Relaxed crystal structures

UMnPt6 (P4/mmm), relaxed in r2SCAN:
{"group": "P4/mmm", "cell": {"a": 5.696, "c": 4.044}, "sites": [["U", "1a", 0, 0, 0], ["Mn", "1c", 0.5, 0.5, 0], ["Pt", "2f", 0, 0.5, 0], ["Pt", "4k", 0.2531, 0.2531, 0.5]]}

UPt6Sn (P4/mmm), relaxed in r2SCAN:
{"group": "P4/mmm", "cell": {"a": 5.77, "c": 4.117}, "sites": [["U", "1a", 0, 0, 0], ["Sn", "1c", 0.5, 0.5, 0], ["Pt", "2f", 0, 0.5, 0], ["Pt", "4k", 0.2497, 0.2497, 0.5]]}

UPt5Cd2 (P4/mmm), relaxed in r2SCAN:
{"group": "P4/mmm", "cell": {"a": 4.2, "c": 7.939}, "sites": [["U", "1a", 0, 0, 0], ["Pt", "1c", 0.5, 0.5, 0], ["Pt", "4i", 0, 0.5, 0.2516], ["Cd", "1b", 0, 0, 0.5], ["Cd", "1d", 0.5, 0.5, 0.5]]}

UPt6Pb (P4/mmm), relaxed in r2SCAN:
{"group": "P4/mmm", "cell": {"a": 5.824, "c": 4.158}, "sites": [["U", "1a", 0, 0, 0], ["Pb", "1c", 0.5, 0.5, 0], ["Pt", "2f", 0, 0.5, 0], ["Pt", "4k", 0.2442, 0.2442, 0.5]]}

UPt6Ga (P4/mmm), relaxed in r2SCAN:
{"group": "P4/mmm", "cell": {"a": 5.692, "c": 4.058}, "sites": [["U", "1a", 0, 0, 0], ["Ga", "1c", 0.5, 0.5, 0], ["Pt", "2f", 0, 0.5, 0], ["Pt", "4k", 0.2528, 0.2528, 0.5]]}

UPt6Ga (Cmmm), relaxed in r2SCAN:
{"group": "Cmmm", "cell": {"a": 7.826, "b": 8.354, "c": 4.031}, "sites": [["U", "2a", 0, 0, 0], ["Ga", "2b", 0.5, 0, 0], ["Pt", "4e", 0.25, 0.25, 0], ["Pt", "4h", 0.277, 0, 0.5], ["Pt", "4j", 0, 0.2359, 0.5]]}

UMgPt6 (P4/mmm), relaxed in r2SCAN:
{"group": "P4/mmm", "cell": {"a": 5.702, "c": 4.047}, "sites": [["U", "1a", 0, 0, 0], ["Mg", "1c", 0.5, 0.5, 0], ["Pt", "2f", 0, 0.5, 0], ["Pt", "4k", 0.2506, 0.2506, 0.5]]}

UPt6Al (Cmmm), relaxed in r2SCAN:
{"group": "Cmmm", "cell": {"a": 7.883, "b": 8.252, "c": 4.019}, "sites": [["U", "2a", 0, 0, 0], ["Al", "2b", 0.5, 0, 0], ["Pt", "4e", 0.25, 0.25, 0], ["Pt", "4h", 0.2737, 0, 0.5], ["Pt", "4j", 0, 0.2414, 0.5]]}

UPt7Hg2 (C2/m), relaxed in r2SCAN:
{"group": "C2/m", "cell": {"a": 14.801, "b": 4.116, "c": 5.795, "beta": 102.93}, "sites": [["U", "2a", 0, 0, 0], ["Pt", "2c", 0, 0, 0.5], ["Pt", "4i", 0.598, 0, 0.3043], ["Pt", "4i", 0.5954, 0, 0.8085], ["Pt", "4i", 0.1968, 0, 0.0957], ["Hg", "4i", 0.2001, 0, 0.6121]]}

UPt7Ag2 (C2/m), relaxed in r2SCAN:
{"group": "C2/m", "cell": {"a": 14.535, "b": 4.042, "c": 5.756, "beta": 101.2}, "sites": [["U", "2a", 0, 0, 0], ["Pt", "2c", 0, 0, 0.5], ["Pt", "4i", 0.5983, 0, 0.299], ["Pt", "4i", 0.5997, 0, 0.7988], ["Pt", "4i", 0.1979, 0, 0.0883], ["Ag", "4i", 0.2029, 0, 0.598]]}
